Relaxed structures from a DFT study of an adlayer of TaCp on Si-terminated TaSi2(10-12)

They can include metastable forms and reference structures, such as a clean host or a free molecule. Learned potentials proposed many of the starting structures, and made any amorphous part.

A slab (C35H35Si80Ta43), relaxed in rev-vdW-DF2 with the first 60 atoms held:
193
Lattice="14.3049 0 0 -1.4219 14.2341 0 0 0 27.5" pbc="T T F"
Si 10.787 1.638 6
Si 6.519 2.264 6.038
Si -0.297 5.197 6
Si 9.74 5.822 6.038
Si 2.923 8.755 6
Si 12.961 9.381 6.038
Si 6.144 12.314 6
Si 1.877 12.939 6.038
Si 13.721 0.529 6.488
Si 2.636 4.087 6.488
Si 5.857 7.646 6.488
Si 9.078 11.204 6.488
Ta 8.317 0.564 6.88
Si 4.068 1.101 6.86
Ta 11.538 4.123 6.88
Si 7.289 4.66 6.86
Ta 0.454 7.681 6.88
Si 10.509 8.218 6.86
Ta 3.675 11.24 6.88
Si -0.575 11.777 6.86
Ta 0.257 3.004 7.31
Ta 3.478 6.563 7.31
Ta 6.698 10.121 7.31
Ta 9.919 13.68 7.31
Ta 1.67 0.107 7.74
Ta 4.891 3.665 7.74
Ta 8.112 7.224 7.74
Ta 11.332 10.782 7.74
Si 9.069 3.049 7.759
Si 12.289 6.607 7.759
Si 1.205 10.166 7.759
Si 4.426 13.724 7.759
Si 12.182 1.921 8.132
Si 1.098 5.48 8.132
Si 4.319 9.038 8.132
Si 7.539 12.597 8.132
Si 6.761 2.045 8.581
Si 2.493 2.671 8.62
Si 9.981 5.604 8.581
Si 5.714 6.229 8.62
Si 13.202 9.162 8.581
Si 8.935 9.788 8.62
Si 2.118 12.721 8.581
Si 12.156 13.346 8.62
Si 9.695 0.936 9.069
Si 12.915 4.494 9.069
Si 1.831 8.053 9.069
Si 5.052 11.611 9.069
Si 0.042 1.508 9.442
Si 3.263 5.067 9.442
Si 6.483 8.625 9.442
Si 9.704 12.184 9.442
Ta 4.291 0.971 9.461
Ta 7.512 4.53 9.461
Ta 10.733 8.088 9.461
Ta -0.351 11.647 9.461
Ta 10.536 3.411 9.891
Ta -0.548 6.97 9.891
Ta 2.672 10.528 9.891
Ta 5.893 14.087 9.891
Ta 11.948 0.486 10.3
Si 5.026 3.449 10.316
Ta 0.865 4.073 10.322
Si 8.268 7.009 10.304
Si 11.496 10.556 10.325
Ta 7.304 11.159 10.322
Si 0.445 14.107 10.337
Ta 4.083 7.636 10.383
Si 8.163 2.325 10.691
Si 11.406 5.87 10.722
Si 3.513 13.006 10.733
Si 0.275 9.453 10.771
Si 12.773 3.059 11.114
Si 12.361 13.079 11.118
Si 5.935 6.022 11.175
Si 1.701 6.627 11.245
Si 9.166 9.554 11.197
Si 4.904 10.175 11.228
Si 8.117 13.743 11.193
Si 2.752 2.478 11.286
Si 5.618 1.361 11.723
Si 8.861 4.942 11.707
Si 12.068 8.464 11.742
Si 1.047 11.954 11.715
Ta 0.272 1.4 11.952
Si 10.313 1.839 11.976
Ta 3.534 4.961 12.012
Ta 6.767 8.544 12.011
Ta 9.974 12.151 11.982
Si 5.705 12.554 11.995
Si 2.399 9.055 12.053
Si 13.59 5.466 12.15
Ta 6.527 3.787 12.38
Ta 9.716 7.351 12.428
Ta 3.264 0.235 12.499
Ta 12.924 10.927 12.466
Ta 7.887 0.866 12.812
Ta 11.089 4.335 12.786
Ta 0.043 7.934 12.846
Si 1.05 3.866 12.921
Ta 3.316 11.57 12.892
Si 12.236 0.293 13.008
Si 7.634 11.052 12.985
Si -0.761 13.462 13.149
Si 7.262 6.29 13.204
Si 4.4 7.408 13.223
Si 10.35 10.017 13.274
Si 4.226 2.785 13.436
Si 12.936 2.644 13.498
Si 8.734 3.235 13.569
Si 12.022 6.501 13.698
Si 5.051 9.891 13.721
Si 8.354 13.608 13.694
Si 4.178 13.973 13.682
Si 2.005 6.406 13.775
Ta 0.929 12.156 14.43
Si -0.107 9.848 14.488
Ta 10.674 1.939 14.578
Ta 5.234 5.041 14.607
Ta 2.484 9.085 14.64
Ta 6.068 12.42 14.559
Ta 11.907 8.719 14.686
Ta 2.536 4.17 14.881
H 2.498 0.954 14.963
C 2.39 0.028 15.53
H 0.686 1.9 15.492
H 8.274 5.369 15.498
H 13.833 4.313 15.63
H -1.272 13.99 15.705
H 7.14 2.938 15.887
H 9.084 8.918 15.947
C -0.265 13.639 15.919
C 7.304 5.177 15.954
C 1.056 2.734 16.078
C 0.438 4.011 16.144
H 8.167 10.734 16.133
C 2.028 13.55 16.147
H 3.082 13.8 16.061
C 6.717 3.899 16.166
H 3.022 6.485 16.172
H 11.819 4.273 16.325
H 10.291 6.55 16.262
C 10.104 8.777 16.292
C 7.353 11.419 16.344
C 2.803 7.517 16.419
C 10.741 7.522 16.446
H 8.396 13.379 16.389
H 13.193 1.931 16.462
C 12.118 2.048 16.506
C 11.399 3.283 16.474
C 6.428 6.166 16.476
H 6.617 7.237 16.455
H 0.557 7.592 16.515
H 4.843 8.375 16.518
C 7.472 12.829 16.47
C 1.517 8.083 16.632
C 3.774 8.532 16.593
C 11.044 9.802 16.638
H 5.61 10.066 16.601
H 10.862 10.874 16.617
C 5.995 11.073 16.573
C 11.187 1.003 16.748
C 10.032 2.994 16.711
C 0.054 12.516 16.724
C 2.258 2.781 16.84
H 9.23 3.72 16.78
C 5.476 4.098 16.831
C 5.266 12.273 16.815
C 6.182 13.362 16.751
H 7.329 0.169 16.888
C 9.894 1.594 16.877
C 1.253 4.843 16.94
C 12.076 7.755 16.899
C 1.699 9.446 16.95
C 3.09 9.736 16.911
C 1.47 12.474 16.869
H 10.036 14.194 16.89
H 2.941 1.954 17.013
C 5.299 5.503 17.016
C 12.257 9.161 17.03
H 8.97 1.087 17.113
H 12.808 6.986 17.13
H 3.553 10.682 17.128
H 4.216 12.373 17.054
H 4.833 3.304 17.189
H 1.036 5.862 17.226
H 0.904 10.133 17.195
H -0.668 11.848 17.186
C 2.379 4.096 17.367
H 13.142 9.65 17.42
H 4.478 5.987 17.532
H 2.017 11.79 17.501
H 3.145 4.445 18.051

A slab (C40H40Si80Ta44), relaxed in rev-vdW-DF2 with the first 60 atoms held:
204
Lattice="14.3049 0 0 -1.4219 14.2341 0 0 0 27.5" pbc="T T F"
Si 10.787 1.638 6
Si 6.519 2.264 6.038
Si -0.297 5.197 6
Si 9.74 5.822 6.038
Si 2.923 8.755 6
Si 12.961 9.381 6.038
Si 6.144 12.314 6
Si 1.877 12.939 6.038
Si 13.721 0.529 6.488
Si 2.636 4.087 6.488
Si 5.857 7.646 6.488
Si 9.078 11.204 6.488
Ta 8.317 0.564 6.88
Si 4.068 1.101 6.86
Ta 11.538 4.123 6.88
Si 7.289 4.66 6.86
Ta 0.454 7.681 6.88
Si 10.509 8.218 6.86
Ta 3.675 11.24 6.88
Si -0.575 11.777 6.86
Ta 0.257 3.004 7.31
Ta 3.478 6.563 7.31
Ta 6.698 10.121 7.31
Ta 9.919 13.68 7.31
Ta 1.67 0.107 7.74
Ta 4.891 3.665 7.74
Ta 8.112 7.224 7.74
Ta 11.332 10.782 7.74
Si 9.069 3.049 7.759
Si 12.289 6.607 7.759
Si 1.205 10.166 7.759
Si 4.426 13.724 7.759
Si 12.182 1.921 8.132
Si 1.098 5.48 8.132
Si 4.319 9.038 8.132
Si 7.539 12.597 8.132
Si 6.761 2.045 8.581
Si 2.493 2.671 8.62
Si 9.981 5.604 8.581
Si 5.714 6.229 8.62
Si 13.202 9.162 8.581
Si 8.935 9.788 8.62
Si 2.118 12.721 8.581
Si 12.156 13.346 8.62
Si 9.695 0.936 9.069
Si 12.915 4.494 9.069
Si 1.831 8.053 9.069
Si 5.052 11.611 9.069
Si 0.042 1.508 9.442
Si 3.263 5.067 9.442
Si 6.483 8.625 9.442
Si 9.704 12.184 9.442
Ta 4.291 0.971 9.461
Ta 7.512 4.53 9.461
Ta 10.733 8.088 9.461
Ta -0.351 11.647 9.461
Ta 10.536 3.411 9.891
Ta -0.548 6.97 9.891
Ta 2.672 10.528 9.891
Ta 5.893 14.087 9.891
Ta 11.952 0.488 10.307
Si 5.081 3.444 10.323
Si 8.241 7.012 10.293
Ta 4.088 7.606 10.307
Si 11.523 10.561 10.323
Si 0.378 14.129 10.293
Ta 0.852 4.083 10.352
Ta 7.294 11.2 10.352
Si 8.166 2.308 10.744
Si 11.398 5.862 10.72
Si 0.302 9.425 10.744
Si 3.535 12.979 10.719
Si 2.739 2.477 11.168
Si 12.77 3.085 11.209
Si 1.686 6.602 11.208
Si 9.18 9.594 11.168
Si 4.907 10.202 11.209
Si 8.128 13.719 11.208
Si 5.986 6.034 11.268
Si 12.428 13.151 11.268
Si 5.665 1.373 11.724
Si 8.87 4.894 11.665
Si 12.106 8.49 11.724
Si 1.007 12.011 11.665
Ta 0.346 1.483 12.031
Si 10.345 1.865 12.019
Ta 3.567 4.976 12.007
Ta 6.787 8.6 12.031
Si 2.482 8.982 12.019
Ta 10.008 12.093 12.007
Si 13.486 5.489 12.05
Si 5.622 12.606 12.05
Ta 3.327 0.215 12.296
Ta 9.769 7.332 12.297
Ta 6.549 3.81 12.44
Ta 12.991 10.927 12.441
Si 12.291 0.349 12.911
Ta 7.907 0.816 12.893
Ta 11.081 4.422 12.864
Si 4.427 7.466 12.911
Ta 0.043 7.933 12.893
Ta 3.218 11.539 12.864
Si 1.082 3.954 13.084
Si 7.524 11.071 13.084
Si 4.041 2.679 13.209
Si 10.482 9.796 13.209
Si 7.298 6.593 13.457
Si -0.565 13.71 13.457
Si 13.028 2.978 13.695
Si 1.898 6.35 13.676
Si 5.165 10.095 13.695
Si 8.34 13.467 13.676
Si 8.786 3.093 13.777
Si 0.923 10.21 13.777
Si 11.152 6.542 14.34
Si 3.289 13.66 14.34
Ta 10.887 1.619 14.598
Ta 13.594 5.573 14.628
Ta 3.023 8.736 14.598
Ta 5.731 12.69 14.628
Ta 2.743 1.07 14.873
Ta 9.184 8.187 14.874
Ta 8.751 5.299 15.008
Ta 0.889 12.416 15.008
H 3.217 4.112 15.381
H 5.101 6.555 15.395
H 9.66 11.229 15.382
H 11.542 13.671 15.395
H 5.851 4.455 15.725
H 12.295 11.569 15.724
C 12.357 0.204 15.867
H 13.739 1.94 15.917
C 4.493 7.322 15.868
H 5.875 9.058 15.917
C 3.063 3.211 15.971
C 9.505 10.328 15.972
C 12.75 1.548 16.124
H 7.712 2.541 16.126
H 0.856 3.123 16.112
C 4.887 8.666 16.124
H -0.146 9.657 16.129
H 7.298 10.24 16.112
H 8.537 0.569 16.279
H 5.144 2.489 16.347
C 6.791 4.58 16.255
H 0.672 7.686 16.279
H 11.585 9.605 16.349
C -1.07 11.696 16.255
C 11.059 0.016 16.411
C 1.808 2.69 16.384
C 7.791 3.579 16.431
C 3.195 7.134 16.411
C 8.25 9.806 16.385
C -0.069 10.697 16.433
H 5.893 0.672 16.522
C 4.076 2.358 16.492
H 2.692 6.183 16.454
C 0.038 6.847 16.518
H 12.334 7.788 16.522
C 10.518 9.474 16.493
H 9.133 13.3 16.454
C 6.48 13.964 16.518
C 12.937 6.896 16.606
C 5.074 14.014 16.606
C 0.446 5.495 16.727
C 6.888 12.612 16.727
C 11.669 2.196 16.794
H 1.445 5.102 16.836
C 3.805 9.313 16.794
H 7.887 12.218 16.837
C 13.582 4.718 16.942
C 12.461 5.575 16.862
C 7.238 5.767 16.889
H 6.671 6.686 16.941
C 5.719 11.836 16.942
C 4.597 12.693 16.862
C -0.626 12.883 16.888
H -1.193 13.802 16.939
C 10.627 1.248 16.983
H 11.415 5.298 16.955
C 2.763 8.366 16.983
H 3.551 12.417 16.955
H 11.644 3.226 17.117
H 3.78 10.344 17.117
C 2.047 1.544 17.194
H 13.579 3.676 17.229
C 8.865 4.167 17.16
C 8.488 8.66 17.195
H 5.715 10.794 17.229
C 1.003 11.286 17.161
C 3.448 1.338 17.252
C 9.889 8.454 17.253
C 8.526 5.518 17.429
C 0.663 12.638 17.429
H 9.717 1.418 17.548
H 9.763 3.665 17.493
H 1.853 8.535 17.548
H 1.902 10.786 17.496
H 1.293 0.977 17.728
H 7.734 8.094 17.729
H 3.973 0.563 17.802
H 10.413 7.679 17.802
H 9.123 6.203 18.016
H 1.259 13.324 18.016

A slab (C40H40Si80Ta44), relaxed in rev-vdW-DF2 with the first 60 atoms held:
204
Lattice="14.3049 0 0 -1.4219 14.2341 0 0 0 27.5" pbc="T T F"
Si 10.787 1.638 6
Si 6.519 2.264 6.038
Si -0.297 5.197 6
Si 9.74 5.822 6.038
Si 2.923 8.755 6
Si 12.961 9.381 6.038
Si 6.144 12.314 6
Si 1.877 12.939 6.038
Si 13.721 0.529 6.488
Si 2.636 4.087 6.488
Si 5.857 7.646 6.488
Si 9.078 11.204 6.488
Ta 8.317 0.564 6.88
Si 4.068 1.101 6.86
Ta 11.538 4.123 6.88
Si 7.289 4.66 6.86
Ta 0.454 7.681 6.88
Si 10.509 8.218 6.86
Ta 3.675 11.24 6.88
Si -0.575 11.777 6.86
Ta 0.257 3.004 7.31
Ta 3.478 6.563 7.31
Ta 6.698 10.121 7.31
Ta 9.919 13.68 7.31
Ta 1.67 0.107 7.74
Ta 4.891 3.665 7.74
Ta 8.112 7.224 7.74
Ta 11.332 10.782 7.74
Si 9.069 3.049 7.759
Si 12.289 6.607 7.759
Si 1.205 10.166 7.759
Si 4.426 13.724 7.759
Si 12.182 1.921 8.132
Si 1.098 5.48 8.132
Si 4.319 9.038 8.132
Si 7.539 12.597 8.132
Si 6.761 2.045 8.581
Si 2.493 2.671 8.62
Si 9.981 5.604 8.581
Si 5.714 6.229 8.62
Si 13.202 9.162 8.581
Si 8.935 9.788 8.62
Si 2.118 12.721 8.581
Si 12.156 13.346 8.62
Si 9.695 0.936 9.069
Si 12.915 4.494 9.069
Si 1.831 8.053 9.069
Si 5.052 11.611 9.069
Si 0.042 1.508 9.442
Si 3.263 5.067 9.442
Si 6.483 8.625 9.442
Si 9.704 12.184 9.442
Ta 4.291 0.971 9.461
Ta 7.512 4.53 9.461
Ta 10.733 8.088 9.461
Ta -0.351 11.647 9.461
Ta 10.536 3.411 9.891
Ta -0.548 6.97 9.891
Ta 2.672 10.528 9.891
Ta 5.893 14.087 9.891
Ta 11.941 0.486 10.31
Si 5.054 3.454 10.298
Si 8.275 7.017 10.334
Ta 4.077 7.603 10.31
Si 11.496 10.572 10.299
Si 0.412 14.134 10.333
Ta 0.86 4.057 10.359
Ta 7.302 11.174 10.359
Si 8.167 2.318 10.724
Si 11.389 5.884 10.733
Si 0.304 9.435 10.724
Si 3.526 13.001 10.733
Si 2.724 2.442 11.14
Si 5.985 6.026 11.137
Si 9.165 9.559 11.14
Si 12.426 13.143 11.138
Si 12.76 3.082 11.242
Si 1.691 6.606 11.203
Si 4.897 10.198 11.242
Si 8.132 13.724 11.203
Si 5.64 1.388 11.71
Si 8.839 4.908 11.747
Si 12.082 8.505 11.71
Si 0.976 12.024 11.747
Ta 0.322 1.458 12
Si 10.331 1.884 12.011
Ta 3.557 4.981 11.994
Si 13.555 5.405 12.007
Ta 6.764 8.575 12
Si 2.467 9.001 12.011
Ta 9.999 12.098 11.994
Si 5.692 12.522 12.007
Ta 6.484 3.814 12.425
Ta 12.926 10.931 12.426
Ta 3.278 0.231 12.469
Ta 9.72 7.348 12.469
Ta 7.89 0.838 12.826
Ta 0.026 7.955 12.826
Si 12.227 0.329 12.941
Ta 11.091 4.414 12.876
Si 4.362 7.446 12.941
Ta 3.228 11.531 12.876
Si 4.015 2.713 13.17
Si 1.23 3.831 13.159
Si 10.456 9.83 13.17
Si 7.671 10.948 13.159
Si 6.649 6.467 13.425
Si -1.205 13.586 13.424
Si 11.954 6.827 13.524
Si 4.091 13.944 13.524
Si 8.747 3.144 13.728
Si 1.858 6.346 13.692
Si 0.883 10.261 13.728
Si 8.299 13.463 13.692
Si 13.021 2.941 13.778
Si 5.159 10.057 13.778
Ta 1.906 1.49 14.516
Ta 8.346 8.605 14.516
Ta 10.808 1.659 14.597
Ta 13.729 5.467 14.617
Ta 2.944 8.777 14.597
Ta 5.865 12.584 14.617
Ta 8.404 5.418 14.793
Ta 0.544 12.534 14.796
H 2.866 4.294 15.518
H 4.845 6.527 15.518
H 9.305 11.41 15.519
H 11.29 13.644 15.515
H 4.779 2.399 15.667
H 5.563 4.465 15.657
H 11.219 9.515 15.666
H 12.008 11.581 15.656
H 7.466 2.573 15.871
C 2.751 3.301 15.949
H -0.393 9.69 15.876
C 9.191 10.417 15.949
C 12.119 0.194 15.972
H 5.611 0.6 16.05
C 3.749 2.288 15.998
C 4.252 7.312 15.974
H 12.05 7.716 16.05
C 10.189 9.404 15.998
H 13.553 1.893 16.127
C 6.54 4.594 16.114
H 5.689 9.01 16.128
C 12.984 11.71 16.115
C 7.557 3.602 16.205
C -0.303 10.72 16.209
C 12.546 1.519 16.268
C 12.648 6.856 16.32
C 4.681 8.637 16.269
C 4.787 13.975 16.32
C 10.777 0.053 16.413
H 8.228 0.637 16.391
H 11.171 5.178 16.367
H 2.346 6.255 16.376
C 2.909 7.174 16.414
H 0.362 7.754 16.394
H 3.308 12.297 16.369
H 8.793 13.368 16.375
C 12.188 5.527 16.521
C -0.262 6.888 16.544
C 4.326 12.646 16.521
C 6.182 14.005 16.542
C 3.199 1.143 16.633
C 1.589 2.768 16.553
H 0.646 3.279 16.635
C 9.639 8.259 16.632
C 8.029 9.883 16.554
H 7.086 10.394 16.637
C 7.009 5.766 16.767
C -0.854 12.883 16.768
H 3.747 0.242 16.866
C 11.444 2.204 16.858
C 8.661 4.179 16.89
C 13.31 4.745 16.91
C 0.153 5.582 16.93
H 6.423 6.661 16.917
H 10.188 7.357 16.865
C 3.579 9.324 16.858
C 0.8 11.298 16.895
C 5.448 11.863 16.91
C 6.596 12.7 16.929
H 12.865 13.779 16.915
C 10.353 1.298 16.957
C 1.859 1.451 16.993
C 2.487 8.419 16.956
C 8.3 8.567 16.994
H 9.591 3.686 17.128
H 1.729 10.807 17.136
H 11.442 3.217 17.235
C 8.324 5.512 17.233
H 3.578 10.337 17.233
C 0.461 12.631 17.235
H 13.283 3.721 17.252
H 1.128 5.279 17.293
H 5.421 10.839 17.253
H 7.571 12.396 17.291
H 9.423 1.507 17.472
H 1.556 8.63 17.47
H 1.184 0.848 17.584
H 7.626 7.963 17.586
H 8.94 6.173 17.83
H 1.075 13.294 17.832

A slab (C40H40Si80Ta44), relaxed in rev-vdW-DF2 with the first 60 atoms held:
204
Lattice="14.3049 0 0 -1.4219 14.2341 0 0 0 27.5" pbc="T T F"
Si 10.787 1.638 6
Si 6.519 2.264 6.038
Si -0.297 5.197 6
Si 9.74 5.822 6.038
Si 2.923 8.755 6
Si 12.961 9.381 6.038
Si 6.144 12.314 6
Si 1.877 12.939 6.038
Si 13.721 0.529 6.488
Si 2.636 4.087 6.488
Si 5.857 7.646 6.488
Si 9.078 11.204 6.488
Ta 8.317 0.564 6.88
Si 4.068 1.101 6.86
Ta 11.538 4.123 6.88
Si 7.289 4.66 6.86
Ta 0.454 7.681 6.88
Si 10.509 8.218 6.86
Ta 3.675 11.24 6.88
Si -0.575 11.777 6.86
Ta 0.257 3.004 7.31
Ta 3.478 6.563 7.31
Ta 6.698 10.121 7.31
Ta 9.919 13.68 7.31
Ta 1.67 0.107 7.74
Ta 4.891 3.665 7.74
Ta 8.112 7.224 7.74
Ta 11.332 10.782 7.74
Si 9.069 3.049 7.759
Si 12.289 6.607 7.759
Si 1.205 10.166 7.759
Si 4.426 13.724 7.759
Si 12.182 1.921 8.132
Si 1.098 5.48 8.132
Si 4.319 9.038 8.132
Si 7.539 12.597 8.132
Si 6.761 2.045 8.581
Si 2.493 2.671 8.62
Si 9.981 5.604 8.581
Si 5.714 6.229 8.62
Si 13.202 9.162 8.581
Si 8.935 9.788 8.62
Si 2.118 12.721 8.581
Si 12.156 13.346 8.62
Si 9.695 0.936 9.069
Si 12.915 4.494 9.069
Si 1.831 8.053 9.069
Si 5.052 11.611 9.069
Si 0.042 1.508 9.442
Si 3.263 5.067 9.442
Si 6.483 8.625 9.442
Si 9.704 12.184 9.442
Ta 4.291 0.971 9.461
Ta 7.512 4.53 9.461
Ta 10.733 8.088 9.461
Ta -0.351 11.647 9.461
Ta 10.536 3.411 9.891
Ta -0.548 6.97 9.891
Ta 2.672 10.528 9.891
Ta 5.893 14.087 9.891
Ta 11.947 0.491 10.305
Si 5.068 3.46 10.307
Si 8.235 7.009 10.289
Ta 4.086 7.601 10.301
Si 11.514 10.549 10.315
Ta 7.303 11.177 10.335
Si 0.411 14.132 10.325
Ta 0.85 4.082 10.384
Si 8.173 2.309 10.722
Si 11.397 5.869 10.725
Si 0.294 9.43 10.748
Si 3.53 12.999 10.726
Si 2.717 2.456 11.149
Si 12.763 3.108 11.227
Si 1.677 6.604 11.211
Si 9.186 9.587 11.16
Si 4.904 10.184 11.214
Si 12.422 13.139 11.171
Si 8.141 13.717 11.199
Si 5.981 6.034 11.265
Si 5.648 1.383 11.716
Si 8.857 4.893 11.671
Si 12.094 8.484 11.736
Si 0.989 12.02 11.731
Ta 0.316 1.467 12.011
Si 10.336 1.876 12.014
Ta 3.559 4.989 11.994
Ta 6.789 8.596 12.027
Si 2.489 8.977 12.012
Ta 10.011 12.087 12
Si 5.697 12.529 12.002
Si 13.472 5.482 12.058
Ta 9.748 7.328 12.295
Ta 3.292 0.23 12.444
Ta 6.527 3.793 12.434
Ta 12.949 10.943 12.434
Ta 7.894 0.826 12.833
Si 12.261 0.332 12.916
Ta 11.067 4.423 12.864
Si 4.413 7.46 12.909
Ta 0.036 7.926 12.893
Ta 3.228 11.528 12.865
Si 7.619 11.012 13.098
Si 4.041 2.726 13.161
Si 1.168 3.842 13.194
Si 10.454 9.794 13.224
Si -0.967 13.623 13.403
Si 7.272 6.591 13.457
Si 4.076 13.932 13.562
Si 13.008 2.981 13.73
Si 1.864 6.317 13.675
Si 5.159 10.066 13.714
Si 0.918 10.221 13.736
Si 8.331 13.468 13.682
Si 8.757 3.091 13.752
Si 11.103 6.532 14.339
Ta 1.989 1.49 14.519
Ta 10.849 1.631 14.595
Ta 13.57 5.577 14.645
Ta 3.003 8.734 14.593
Ta 5.882 12.578 14.605
Ta 0.676 12.465 14.815
Ta 9.14 8.204 14.867
Ta 8.71 5.285 15.004
H 5.036 6.512 15.364
H 9.568 11.245 15.429
H 3.013 4.259 15.525
H 11.433 13.673 15.456
H 4.889 2.334 15.624
H 12.124 11.575 15.624
H 5.795 4.395 15.704
C 4.429 7.271 15.85
C 12.251 0.211 15.921
H -0.318 9.646 15.885
H 13.646 1.951 16.014
C 3.864 2.24 15.977
C 2.881 3.269 15.956
H 5.827 8.989 15.971
C 9.419 10.334 16.005
H 7.685 2.519 16.113
H 7.214 10.217 16.104
C 13.092 11.686 16.104
H 5.757 0.548 16.231
C 12.652 1.552 16.187
C 6.731 4.539 16.237
C 4.833 8.602 16.155
C -0.213 10.677 16.212
H 0.569 7.744 16.288
C 10.93 0.039 16.413
H 8.392 0.538 16.395
C 7.747 3.558 16.421
H 2.599 6.139 16.361
C 3.12 7.081 16.365
H 12.225 7.842 16.439
H 11.5 9.641 16.416
C 8.165 9.79 16.389
H 8.978 13.334 16.417
C 4.935 13.904 16.428
C -0.071 6.909 16.529
C 10.433 9.487 16.529
H 3.441 12.239 16.513
C 3.298 1.092 16.591
C 1.713 2.745 16.559
C 12.828 6.955 16.567
C 4.472 12.572 16.607
C 6.343 13.91 16.555
H 0.776 3.262 16.666
H 3.828 0.172 16.794
C 11.554 2.215 16.81
C 0.334 5.566 16.794
C 12.345 5.641 16.843
C 3.747 9.238 16.832
C -0.74 12.846 16.771
H 11.298 5.36 16.911
C 7.155 5.736 16.867
H 6.575 6.647 16.912
C 0.89 11.234 16.917
C 5.608 11.761 16.885
C 6.764 12.583 16.857
H -1.313 13.752 16.904
C 10.492 1.28 16.962
C 1.966 1.414 16.972
C 13.463 4.79 16.985
H 1.332 5.2 16.979
C 2.694 8.297 16.972
H 11.533 3.248 17.122
H 7.755 12.238 17.122
C 8.804 4.165 17.158
C 8.404 8.634 17.183
H 3.732 10.243 17.228
H 1.806 10.719 17.168
H 5.608 10.723 17.183
H 13.43 3.756 17.3
C 9.807 8.445 17.261
C 0.568 12.575 17.253
C 8.442 5.512 17.419
H 9.57 1.466 17.5
H 9.703 3.681 17.513
H 1.786 8.459 17.541
H 1.29 0.815 17.566
H 7.647 8.051 17.694
H 10.335 7.668 17.805
H 1.184 13.23 17.859
H 9.02 6.207 18.012
